Relaxed structures from a DFT study of the gas-phase ligand exchange MoCl5 + Zn(C2H5)2 → Mo(C2H5)Cl4 + Zn(C2H5)Cl

They can include metastable forms and fragments. Learned potentials proposed many of the starting structures.

A free molecule (2 C, 4 Cl, 5 H and 1 Mo atoms, doublet), relaxed in ωB97X-D3(BJ):
12
pbc="F F F"
Mo 0.692 -0.137 0.985
C 0.214 0.547 -0.948
H 0.167 1.638 -1
H 0.879 0.13 -1.709
C -1.126 -0.143 -0.826
H -1.253 -0.952 -1.558
H -1.968 0.562 -0.849
H -1.26 -0.668 0.159
Cl 1.659 -1.859 -0.169
Cl -0.121 1.91 1.603
Cl 2.657 0.351 1.92
Cl -0.54 -1.38 2.391

The products' complex (4 C, 5 Cl, 10 H, 1 Mo and 1 Zn atoms, doublet), relaxed in ωB97X-D3(BJ):
21
pbc="F F F"
Mo -0.122 -1.804 -0.381
Cl -1.371 -3.028 1.11
Cl 0.92 -3.52 -1.407
Cl 1.42 -1.641 1.464
Cl 1.667 -0.255 -1.247
Cl -1.127 0.232 0.376
Zn 1.334 0.683 0.9
C 1.761 2.357 1.826
H 2.47 2.928 1.203
H 2.302 2.113 2.756
C 0.522 3.207 2.138
H -0.026 3.485 1.222
H 0.784 4.147 2.656
H -0.192 2.669 2.784
C -0.747 -1.14 -2.308
H -0.059 -1.472 -3.09
H -0.925 -0.064 -2.326
C -1.915 -2.01 -2.035
H -2.001 -2.869 -2.713
H -2.858 -1.464 -1.9
H -1.836 -2.554 -1.029

The reactants' complex (4 C, 5 Cl, 10 H, 1 Mo and 1 Zn atoms, doublet), relaxed in ωB97X-D3(BJ):
21
pbc="F F F"
Mo -0.249 -1.673 2.18
Cl 1.71 -0.958 1.241
Cl 0.935 -1.978 4.046
Cl -2.104 -1.862 3.471
Cl -1.138 0.251 1.45
Cl -0.546 -3.436 0.956
Zn 0.503 0.491 -1.089
C -0.282 -1.114 -1.913
H 0.018 -1.099 -2.977
H 0.218 -2.007 -1.495
C -1.807 -1.277 -1.829
H -2.168 -1.335 -0.788
H -2.334 -0.425 -2.291
H -2.164 -2.189 -2.341
C 1.393 2.179 -0.635
H 1.118 2.929 -1.399
H 2.477 2.007 -0.781
C 1.154 2.759 0.765
H 1.74 3.678 0.944
H 0.094 3.018 0.926
H 1.43 2.043 1.558
